Relaxed crystal structures

Y8C4I5 (P2/m), relaxed in r2SCAN+rVV10:
{"group": "P2/m", "cell": {"a": 6.569, "b": 3.8, "c": 17.355, "beta": 90.03}, "sites": [["I", "1a", 0, 0, 0], ["Y", "2m", 0.3425, 0, 0.1228], ["Y", "2n", 0.8244, 0.5, 0.1265], ["C", "2m", 0.6649, 0, 0.1962], ["C", "2n", 0.1666, 0.5, 0.1936], ["Y", "2m", 0.0015, 0, 0.2728], ["Y", "2n", 0.4969, 0.5, 0.2748], ["I", "2m", 0.3321, 0, 0.399], ["I", "2n", 0.8338, 0.5, 0.3976]]}

Y2CI (P-3m1), relaxed in r2SCAN+rVV10:
{"group": "P-3m1", "cell": {"a": 3.762, "c": 16.589}, "sites": [["Y", "2d", "1/3", "2/3", 0.1035], ["C", "2d", "2/3", "1/3", 0.1803], ["Y", "2c", 0, 0, 0.2621], ["I", "2d", "1/3", "2/3", 0.3934]]}

Y3GaI3 (P-31m), relaxed in PBE:
{"group": "P-31m", "cell": {"a": 7.207, "c": 11.645}, "sites": [["Ga", "2c", "1/3", "2/3", 0], ["Y", "6k", 0.3374, 0, 0.1377], ["I", "6k", 0.6697, 0, 0.311]]}

Y8Ge3I8 (R-3m), relaxed in r2SCAN+rVV10:
{"group": "R-3m", "cell": {"a": 8.33, "c": 31.631}, "sites": [["Ge", "9e", 0.5, 0, 0], ["Y", "18h", 0.8306, 0.1694, 0.0487], ["Y", "6c", 0, 0, 0.3826], ["I", "18h", 0.1644, 0.8356, 0.1122], ["I", "6c", 0, 0, 0.2208]]}

Y8Ge3I8 (R-3m), relaxed in PBE:
{"group": "R-3m", "cell": {"a": 8.379, "c": 34.561}, "sites": [["Ge", "9e", 0.5, 0, 0], ["Y", "18h", 0.8301, 0.1699, 0.0448], ["Y", "6c", 0, 0, 0.3787], ["I", "18h", 0.1641, 0.8359, 0.1029], ["I", "6c", 0, 0, 0.2297]]}

Y8As3I8 (R-3m), relaxed in PBE:
{"group": "R-3m", "cell": {"a": 8.304, "c": 34.421}, "sites": [["As", "9e", 0.5, 0, 0], ["Y", "18h", 0.8332, 0.1668, 0.0439], ["Y", "6c", 0, 0, 0.3777], ["I", "18h", 0.1651, 0.8349, 0.1032], ["I", "6c", 0, 0, 0.232]]}

Y8As3I8 (R-3m), relaxed in r2SCAN+rVV10:
{"group": "R-3m", "cell": {"a": 8.248, "c": 31.542}, "sites": [["As", "9e", 0.5, 0, 0], ["Y", "18h", 0.8333, 0.1667, 0.0478], ["Y", "6c", 0, 0, 0.3817], ["I", "18h", 0.1652, 0.8348, 0.1124], ["I", "6c", 0, 0, 0.2229]]}

Y8As3I8 (P2/m), relaxed in r2SCAN+rVV10:
{"group": "P2/m", "cell": {"a": 14.331, "b": 4.109, "c": 10.544, "beta": 90.26}, "sites": [["As", "2n", 0.2504, 0.5, 0.0001], ["As", "1d", 0.5, 0, 0], ["Y", "2m", 0.1584, 0, 0.1381], ["Y", "2n", 0.4157, 0.5, 0.1467], ["Y", "2m", 0.6692, 0, 0.1466], ["Y", "2n", 0.9205, 0.5, 0.1364], ["I", "2m", 0.3275, 0, 0.3324], ["I", "2n", 0.5836, 0.5, 0.3375], ["I", "2m", 0.8377, 0, 0.3319], ["I", "2n", 0.0817, 0.5, 0.336]]}

Y8P3I8 (R-3m), relaxed in PBE:
{"group": "R-3m", "cell": {"a": 8.187, "c": 34.368}, "sites": [["P", "9e", 0.5, 0, 0], ["Y", "18h", 0.8306, 0.1694, 0.0428], ["Y", "6c", 0, 0, 0.3759], ["I", "18h", 0.1653, 0.8347, 0.1025], ["I", "6c", 0, 0, 0.2314]]}

Y8P3I8 (R-3m), relaxed in r2SCAN+rVV10:
{"group": "R-3m", "cell": {"a": 8.144, "c": 31.482}, "sites": [["P", "9e", 0.5, 0, 0], ["Y", "18h", 0.8309, 0.1691, 0.0468], ["Y", "6c", 0, 0, 0.38], ["I", "18h", 0.1654, 0.8346, 0.1117], ["I", "6c", 0, 0, 0.2223]]}

Y8Si3I8 (R-3m), relaxed in PBE:
{"group": "R-3m", "cell": {"a": 8.339, "c": 34.572}, "sites": [["Si", "9e", 0.5, 0, 0], ["Y", "18h", 0.8295, 0.1705, 0.0445], ["Y", "6c", 0, 0, 0.3783], ["I", "18h", 0.164, 0.836, 0.1028], ["I", "6c", 0, 0, 0.2296]]}

Y8Ge3I8 (P2/m), relaxed in r2SCAN+rVV10:
{"group": "P2/m", "cell": {"a": 7.181, "b": 8.324, "c": 10.613, "beta": 89.97}, "sites": [["Ge", "1b", 0, 0.5, 0], ["Ge", "2j", 0.5, 0.2474, 0], ["Y", "2m", 0.3418, 0, 0.1475], ["Y", "2n", 0.3331, 0.5, 0.1474], ["Y", "4o", 0.8311, 0.255, 0.146], ["I", "2m", 0.6709, 0, 0.3346], ["I", "2n", 0.6695, 0.5, 0.3375], ["I", "4o", 0.1649, 0.2466, 0.3353]]}

Y8Ge3I8 (P2/m), relaxed in r2SCAN+rVV10:
{"group": "P2/m", "cell": {"a": 7.18, "b": 8.329, "c": 10.831, "beta": 102.6}, "sites": [["Ge", "1b", 0, 0.5, 0], ["Ge", "2j", 0.5, 0.2474, 0], ["Y", "2m", 0.3908, 0, 0.1481], ["Y", "2n", 0.3819, 0.5, 0.1479], ["Y", "4o", 0.8796, 0.2552, 0.1466], ["I", "2m", 0.7822, 0, 0.3355], ["I", "2n", 0.7809, 0.5, 0.3385], ["I", "4o", 0.2763, 0.2465, 0.3368]]}

Y8Ge3I8 (P-1), relaxed in r2SCAN+rVV10:
{"group": "P-1", "cell": {"a": 7.182, "b": 8.324, "c": 10.841, "alpha": 78.94, "beta": 83.53, "gamma": 90}, "sites": [["Ge", "1c", 0, 0.5, 0], ["Ge", "2i", 0.4999, 0.2474, 0], ["Y", "2i", 0.317, 0.9628, 0.1483], ["Y", "2i", 0.3078, 0.463, 0.1482], ["Y", "2i", 0.8064, 0.2182, 0.1465], ["Y", "2i", 0.8064, 0.7084, 0.1467], ["I", "2i", 0.6144, 0.916, 0.3362], ["I", "2i", 0.6122, 0.4151, 0.3387], ["I", "2i", 0.108, 0.1624, 0.3365], ["I", "2i", 0.1077, 0.6692, 0.3369]]}

Lu2Y6Ge3I8 (P2/m), relaxed in r2SCAN+rVV10:
{"group": "P2/m", "cell": {"a": 7.139, "b": 8.272, "c": 10.793, "beta": 102.6}, "sites": [["Ge", "1b", 0, 0.5, 0], ["Ge", "2j", 0.5, 0.2506, 0], ["Y", "2m", 0.3909, 0, 0.1472], ["Lu", "2n", 0.3794, 0.5, 0.1433], ["Y", "4o", 0.8799, 0.2548, 0.1474], ["I", "2m", 0.7828, 0, 0.3378], ["I", "2n", 0.7729, 0.5, 0.3369], ["I", "4o", 0.2793, 0.2516, 0.3346]]}

Y8P3I8 (P2/m), relaxed in r2SCAN+rVV10:
{"group": "P2/m", "cell": {"a": 7.045, "b": 8.149, "c": 10.526, "beta": 90.05}, "sites": [["P", "1b", 0, 0.5, 0], ["P", "2j", 0.5, 0.2495, 0], ["Y", "2m", 0.3404, 0, 0.1398], ["Y", "2n", 0.332, 0.5, 0.1388], ["Y", "4o", 0.8304, 0.2554, 0.1407], ["I", "2m", 0.6682, 0, 0.3335], ["I", "2n", 0.6674, 0.5, 0.3344], ["I", "4o", 0.1654, 0.2474, 0.3338]]}

Y8P3I8 (P-3m1), relaxed in r2SCAN+rVV10:
{"group": "P-3m1", "cell": {"a": 4.067, "c": 42.015}, "sites": [["Y", "2d", "1/3", "2/3", 0.0323], ["I", "2c", 0, 0, 0.081], ["I", "2d", "1/3", "2/3", 0.1641], ["Y", "2d", "2/3", "1/3", 0.2129], ["P", "2c", 0, 0, 0.2484], ["Y", "2d", "1/3", "2/3", 0.2839], ["I", "2d", "2/3", "1/3", 0.3326], ["I", "2d", "1/3", "2/3", 0.4157], ["Y", "2d", "2/3", "1/3", 0.4645], ["P", "1b", 0, 0, 0.5]]}
